Relaxed structures: Cmcm Ta3N5(001) on Fm-3m BaO(100)

4 cells of Ta3N5(001) on 5 of BaO(100), with [100] along [011]; the film is strained by +0.7% and −4.8% in the plane and +1.5% along its normal. The learned potential PET-MAD placed the film on the substrate, for up to three pairs of terminations. DFT then relaxed up to 6 Å on each side of the interface, with the rest of the substrate held and the rest of the film rigid, and the same atoms of each slab alone.

The interface (35 Ba, 100 N, 35 O and 60 Ta atoms), relaxed in r2SCAN+rVV10:
230
Lattice="3.9007 0 0 0 19.5034 0 0 0 57.6" pbc="T T F"
Ba 3.9 -0.001 6.825
Ba 3.9 3.899 6.825
Ba 3.9 7.8 6.825
Ba 3.9 11.701 6.825
Ba 3.9 15.601 6.825
O 1.946 1.942 6.963
O 1.946 5.843 6.963
O 1.946 9.743 6.963
O 1.946 13.644 6.963
O 1.946 17.545 6.963
O 3.893 0.004 9.497
O 3.893 3.905 9.497
O 3.893 7.806 9.497
O 3.893 11.706 9.497
O 3.893 15.607 9.497
Ba 1.953 1.954 9.555
Ba 1.953 5.855 9.555
Ba 1.953 9.755 9.555
Ba 1.953 13.656 9.555
Ba 1.953 17.557 9.555
Ba 0 0 12.335
O 1.95 1.95 12.335
Ba 0 3.901 12.335
O 1.95 5.851 12.335
Ba 0 7.801 12.335
O 1.95 9.752 12.335
Ba 0 11.702 12.335
O 1.95 13.652 12.335
Ba 0 15.603 12.335
O 1.95 17.553 12.335
O 0 0 15.093
Ba 1.95 1.95 15.093
O 0 3.901 15.093
Ba 1.95 5.851 15.093
O 0 7.801 15.093
Ba 1.95 9.752 15.093
O 0 11.702 15.093
Ba 1.95 13.652 15.093
O 0 15.603 15.093
Ba 1.95 17.553 15.093
Ba 0 0 17.851
O 1.95 1.95 17.851
Ba 0 3.901 17.851
O 1.95 5.851 17.851
Ba 0 7.801 17.851
O 1.95 9.752 17.851
Ba 0 11.702 17.851
O 1.95 13.652 17.851
Ba 0 15.603 17.851
O 1.95 17.553 17.851
O 0.052 3.729 20.477
Ba 1.917 5.736 20.533
O 3.885 7.802 20.514
Ba 1.939 9.774 20.47
O 0.032 11.85 20.573
Ba 2.024 2.011 20.69
Ba 1.983 13.636 20.653
O 3.859 15.649 20.665
Ba 1.837 17.563 20.745
O 0.006 19.497 20.885
O 2.109 9.562 22.93
O 2.157 5.802 22.983
Ba 3.799 7.793 23.086
Ba 0.261 11.207 23.535
Ba 0.309 0.586 23.949
Ba 0.25 4.551 24.042
Ba 2.553 15.524 24.049
O 2.256 12.911 24.093
O 2.281 2.313 24.155
O 0.591 17.261 24.197
N 2.536 7.261 25.881
N 0.361 12.097 26.108
Ta 2.304 12.67 26.058
N 0.359 2.339 26.16
Ta 2.305 2.718 26.153
N 2.512 17.013 26.229
Ta 0.568 17.462 26.168
Ta 0.576 7.682 26.274
N 2.316 4.564 26.39
N 0.568 19.274 26.436
N 2.317 14.434 26.496
N 0.538 9.462 26.585
Ta 0.415 10.951 27.84
Ta 0.411 1.073 27.891
Ta 2.473 5.846 27.856
N 0.52 6.589 27.904
N 2.357 11.602 27.93
Ta 2.461 15.774 27.921
N 2.359 1.727 27.967
N 0.513 16.406 27.991
N 2.45 4.526 29.267
N 0.436 9.434 29.296
N 2.439 14.314 29.307
N 0.432 19.181 29.301
N 2.427 7.11 29.712
N 0.444 2.268 29.765
N 0.44 12.002 29.77
N 2.431 16.906 29.793
Ta 2.394 2.707 29.94
Ta 0.472 7.652 29.931
Ta 2.394 12.488 29.905
Ta 0.48 17.354 29.933
Ta 0.462 0.544 31.161
Ta 2.413 5.419 31.161
Ta 0.462 10.295 31.161
Ta 2.413 15.171 31.161
N 2.411 1.038 31.308
N 0.461 5.914 31.308
N 2.411 10.79 31.308
N 0.461 15.666 31.308
N 2.408 3.614 31.78
N 0.458 8.49 31.78
N 2.408 13.366 31.78
N 0.458 18.242 31.78
N 0.461 1.505 33.141
Ta 2.414 2.131 33.143
N 2.412 6.381 33.141
Ta 0.463 7.007 33.143
N 0.461 11.257 33.141
Ta 2.414 11.883 33.143
N 2.412 16.132 33.141
Ta 0.463 16.759 33.143
N 2.411 3.617 34.503
N 0.461 8.493 34.503
N 2.411 13.369 34.503
N 0.461 18.245 34.503
N 2.411 1.039 34.972
N 0.461 5.914 34.972
N 2.411 10.79 34.972
N 0.461 15.666 34.972
Ta 0.463 0.543 35.118
Ta 2.413 5.419 35.118
Ta 0.463 10.295 35.118
Ta 2.413 15.17 35.118
Ta 2.409 2.752 36.382
Ta 0.459 7.627 36.382
Ta 2.409 12.503 36.382
Ta 0.459 17.379 36.382
N 0.46 2.258 36.522
N 2.41 7.134 36.522
N 0.46 12.009 36.522
N 2.41 16.885 36.522
N 2.413 4.557 36.992
N 0.463 9.433 36.992
N 2.413 14.309 36.992
N 0.463 19.185 36.992
Ta 0.46 1.163 38.352
N 2.41 1.788 38.354
Ta 2.41 6.039 38.352
N 0.46 6.664 38.354
Ta 0.46 10.915 38.352
N 2.41 11.54 38.354
Ta 2.41 15.791 38.352
N 0.46 16.416 38.354
N 2.41 4.553 39.713
N 0.46 9.429 39.713
N 2.41 14.305 39.713
N 0.46 19.181 39.713
N 0.46 2.256 40.19
N 2.41 7.131 40.19
N 0.46 12.007 40.19
N 2.41 16.883 40.19
Ta 2.41 2.752 40.331
Ta 0.46 7.628 40.331
Ta 2.41 12.504 40.331
Ta 0.46 17.379 40.331
Ta 0.462 0.544 41.588
Ta 2.413 5.419 41.588
Ta 0.462 10.295 41.588
Ta 2.413 15.171 41.588
N 2.411 1.038 41.735
N 0.461 5.914 41.735
N 2.411 10.79 41.735
N 0.461 15.666 41.735
N 2.408 3.614 42.207
N 0.458 8.49 42.207
N 2.408 13.366 42.207
N 0.458 18.242 42.207
N 0.461 1.505 43.568
Ta 2.414 2.131 43.57
N 2.412 6.381 43.568
Ta 0.463 7.007 43.57
N 0.461 11.257 43.568
Ta 2.414 11.883 43.57
N 2.412 16.132 43.568
Ta 0.463 16.759 43.57
N 2.411 3.617 44.93
N 0.461 8.493 44.93
N 2.411 13.369 44.93
N 0.461 18.245 44.93
N 2.411 1.039 45.399
N 0.461 5.914 45.399
N 2.411 10.79 45.399
N 0.461 15.666 45.399
Ta 0.463 0.543 45.545
Ta 2.413 5.419 45.545
Ta 0.463 10.295 45.545
Ta 2.413 15.17 45.545
Ta 2.412 2.745 46.791
Ta 0.461 7.621 46.791
Ta 2.412 12.497 46.791
Ta 0.461 17.372 46.791
N 0.46 2.239 46.974
N 2.41 7.115 46.974
N 0.46 11.99 46.974
N 2.41 16.866 46.974
N 2.413 4.551 47.397
N 0.463 9.427 47.397
N 2.413 14.303 47.397
N 0.463 19.179 47.397
N 2.412 1.74 48.811
N 0.461 6.616 48.811
N 2.412 11.492 48.811
N 0.461 16.367 48.811
Ta 0.461 1.051 48.894
Ta 2.412 5.927 48.894
Ta 0.461 10.803 48.894
Ta 2.412 15.679 48.894
N 2.412 4.414 50.046
N 0.461 9.29 50.046
N 2.412 14.166 50.046
N 0.461 19.041 50.046
Ta 2.411 2.676 50.542
Ta 0.461 7.552 50.542
Ta 2.411 12.428 50.542
Ta 0.461 17.304 50.542
N 0.459 2.197 50.794
N 2.41 7.072 50.794
N 0.459 11.948 50.794
N 2.41 16.824 50.794

The strained slab of Cmcm Ta3N5(001) alone (100 N and 60 Ta atoms), relaxed in r2SCAN+rVV10:
160
Lattice="3.9007 0 0 0 19.5034 0 0 0 38.4" pbc="T T F"
N 0.471 2.205 6.8
N 2.422 7.081 6.8
N 0.471 11.956 6.8
N 2.422 16.832 6.8
Ta 2.422 2.676 7.011
Ta 0.471 7.552 7.011
Ta 2.421 12.427 7.011
Ta 0.471 17.303 7.011
N 2.421 4.431 7.471
N 0.471 9.307 7.471
N 2.421 14.182 7.471
N 0.471 19.058 7.471
Ta 0.471 1.025 8.677
N 2.422 1.747 8.737
Ta 2.422 5.901 8.677
N 0.471 6.623 8.737
Ta 0.471 10.777 8.677
N 2.422 11.498 8.737
Ta 2.422 15.653 8.677
N 0.471 16.374 8.737
N 2.423 4.538 10.158
N 0.473 9.414 10.158
N 2.423 14.29 10.158
N 0.473 19.166 10.158
N 0.471 2.243 10.583
N 2.422 7.119 10.583
N 0.471 11.995 10.583
N 2.422 16.87 10.583
Ta 2.422 2.724 10.783
Ta 0.471 7.6 10.783
Ta 2.422 12.476 10.783
Ta 0.471 17.351 10.783
Ta 0.473 0.534 12.007
Ta 2.423 5.41 12.007
Ta 0.473 10.286 12.007
Ta 2.423 15.162 12.007
N 2.422 1.029 12.154
N 0.472 5.905 12.154
N 2.422 10.781 12.154
N 0.472 15.656 12.154
N 2.419 3.605 12.626
N 0.468 8.481 12.626
N 2.419 13.357 12.626
N 0.468 18.233 12.626
N 0.472 1.495 13.987
Ta 2.424 2.122 13.989
N 2.422 6.371 13.987
Ta 0.474 6.998 13.989
N 0.472 11.247 13.987
Ta 2.424 11.873 13.989
N 2.422 16.123 13.987
Ta 0.474 16.749 13.989
N 2.422 3.608 15.349
N 0.471 8.484 15.349
N 2.422 13.36 15.349
N 0.471 18.235 15.349
N 2.422 1.029 15.818
N 0.471 5.905 15.818
N 2.422 10.781 15.818
N 0.471 15.657 15.818
Ta 0.473 0.533 15.964
Ta 2.424 5.409 15.964
Ta 0.473 10.285 15.964
Ta 2.424 15.161 15.964
Ta 2.42 2.742 17.228
Ta 0.47 7.618 17.228
Ta 2.42 12.494 17.228
Ta 0.47 17.37 17.228
N 0.471 2.248 17.368
N 2.421 7.124 17.368
N 0.471 12 17.368
N 2.421 16.876 17.368
N 2.424 4.548 17.838
N 0.473 9.424 17.838
N 2.424 14.299 17.838
N 0.473 19.175 17.838
Ta 0.47 1.154 19.199
N 2.421 1.779 19.2
Ta 2.421 6.03 19.199
N 0.471 6.654 19.2
Ta 0.47 10.906 19.199
N 2.421 11.53 19.2
Ta 2.421 15.781 19.199
N 0.471 16.406 19.2
N 2.421 4.544 20.559
N 0.471 9.42 20.559
N 2.421 14.296 20.559
N 0.471 19.171 20.559
N 0.471 2.246 21.036
N 2.421 7.122 21.036
N 0.471 11.998 21.036
N 2.421 16.874 21.036
Ta 2.42 2.742 21.177
Ta 0.47 7.618 21.177
Ta 2.42 12.494 21.177
Ta 0.47 17.37 21.177
Ta 0.473 0.534 22.434
Ta 2.423 5.41 22.434
Ta 0.473 10.286 22.434
Ta 2.423 15.162 22.434
N 2.422 1.029 22.581
N 0.472 5.905 22.581
N 2.422 10.781 22.581
N 0.472 15.656 22.581
N 2.419 3.605 23.053
N 0.468 8.481 23.053
N 2.419 13.357 23.053
N 0.468 18.233 23.053
N 0.472 1.495 24.414
Ta 2.424 2.122 24.416
N 2.422 6.371 24.414
Ta 0.474 6.998 24.416
N 0.472 11.247 24.414
Ta 2.424 11.873 24.416
N 2.422 16.123 24.414
Ta 0.474 16.749 24.416
N 2.422 3.608 25.776
N 0.471 8.484 25.776
N 2.422 13.36 25.776
N 0.471 18.235 25.776
N 2.422 1.029 26.245
N 0.471 5.905 26.245
N 2.422 10.781 26.245
N 0.471 15.657 26.245
Ta 0.473 0.533 26.391
Ta 2.424 5.409 26.391
Ta 0.473 10.285 26.391
Ta 2.424 15.161 26.391
Ta 2.422 2.736 27.637
Ta 0.472 7.611 27.637
Ta 2.422 12.487 27.637
Ta 0.472 17.363 27.637
N 0.47 2.229 27.82
N 2.421 7.105 27.82
N 0.47 11.981 27.82
N 2.421 16.857 27.82
N 2.424 4.542 28.243
N 0.473 9.417 28.243
N 2.424 14.293 28.243
N 0.473 19.169 28.243
Ta 0.472 1.042 29.74
N 2.422 1.73 29.657
Ta 2.422 5.918 29.74
N 0.472 6.606 29.657
Ta 0.472 10.793 29.74
N 2.422 11.482 29.657
Ta 2.422 15.669 29.74
N 0.472 16.358 29.657
N 2.422 4.404 30.892
N 0.472 9.28 30.892
N 2.422 14.156 30.892
N 0.472 19.032 30.892
Ta 2.422 2.667 31.388
Ta 0.471 7.543 31.388
Ta 2.422 12.419 31.388
Ta 0.471 17.294 31.388
N 0.47 2.187 31.64
N 2.42 7.063 31.64
N 0.47 11.939 31.64
N 2.42 16.815 31.64
